Relaxed crystal structures

CrFeGe (P4/nmm), relaxed in r2SCAN:
{"group": "P4/nmm", "origin": 2, "cell": {"a": 3.607, "c": 6.571}, "sites": [["Cr", "2c", 0.25, 0.25, 0.3511], ["Fe", "2a", 0.75, 0.25, 0], ["Ge", "2c", 0.25, 0.25, 0.7408]]}

CrFeGe (Pnma), relaxed in r2SCAN:
{"group": "Pnma", "cell": {"a": 6.376, "b": 3.518, "c": 7.398}, "sites": [["Cr", "4c", 0.0441, 0.25, 0.6609], ["Fe", "4c", 0.1255, 0.25, 0.0523], ["Ge", "4c", 0.2505, 0.25, 0.3547]]}

CrFeGe (P-62m), relaxed in r2SCAN:
{"group": "P-62m", "cell": {"a": 6.257, "c": 3.645}, "sites": [["Cr", "3g", 0.5945, 0, 0.5], ["Fe", "3f", 0.2464, 0, 0], ["Ge", "2c", "1/3", "2/3", 0], ["Ge", "1b", 0, 0, 0.5]]}

CrFeGe (F-43m), relaxed in r2SCAN:
{"group": "F-43m", "cell": {"a": 5.635}, "sites": [["Cr", "4b", 0.5, 0.5, 0.5], ["Fe", "4c", 0.25, 0.25, 0.25], ["Ge", "4a", 0, 0, 0]]}

CrFeGe (Pbcm), relaxed in r2SCAN:
{"group": "Pbcm", "cell": {"a": 3.888, "b": 8.545, "c": 4.952}, "sites": [["Cr", "4d", 0.239, 0.0397, 0.25], ["Fe", "4c", 0.7479, 0.25, 0], ["Ge", "4d", 0.2598, 0.3532, 0.25]]}

CrFeGe (I4/mmm), relaxed in r2SCAN:
{"group": "I4/mmm", "cell": {"a": 3.572, "c": 13.464}, "sites": [["Fe", "4c", 0, 0.5, 0], ["Ge", "4e", 0, 0, 0.1305], ["Cr", "4e", 0, 0, 0.3204]]}

CrFeGe (P-3m1), relaxed in r2SCAN:
{"group": "P-3m1", "cell": {"a": 4.147, "c": 5.168}, "sites": [["Cr", "1a", 0, 0, 0], ["Cr", "1b", 0, 0, 0.5], ["Ge", "2d", "1/3", "2/3", 0.2394], ["Fe", "2d", "1/3", "2/3", 0.71]]}

CrFeGe (P4/mmm), relaxed in r2SCAN:
{"group": "P4/mmm", "cell": {"a": 3.618, "c": 12.862}, "sites": [["Cr", "1a", 0, 0, 0], ["Ge", "1c", 0.5, 0.5, 0], ["Fe", "4i", 0, 0.5, 0.1515], ["Ge", "2g", 0, 0, 0.2922], ["Cr", "2h", 0.5, 0.5, 0.3124], ["Cr", "1b", 0, 0, 0.5], ["Ge", "1d", 0.5, 0.5, 0.5]]}

CrFeGe (Pmmn), relaxed in r2SCAN:
{"group": "Pmmn", "origin": 2, "cell": {"a": 3.124, "b": 3.971, "c": 6.494}, "sites": [["Cr", "2a", 0.25, 0.25, 0.0175], ["Fe", "2b", 0.25, 0.75, 0.6648], ["Ge", "2b", 0.25, 0.75, 0.2892]]}

CrFeGe (Pnma), no spin, relaxed in r2SCAN:
{"group": "Pnma", "cell": {"a": 4.885, "b": 3.979, "c": 7.197}, "sites": [["Cr", "4c", 0.0463, 0.25, 0.7465], ["Fe", "4c", 0.1861, 0.25, 0.0641], ["Ge", "4c", 0.1951, 0.25, 0.4027]]}

CrFeGe (P4/nmm), no spin, relaxed in r2SCAN:
{"group": "P4/nmm", "origin": 2, "cell": {"a": 3.572, "c": 5.817}, "sites": [["Cr", "2c", 0.25, 0.25, 0.3008], ["Fe", "2a", 0.75, 0.25, 0], ["Ge", "2c", 0.25, 0.25, 0.7206]]}
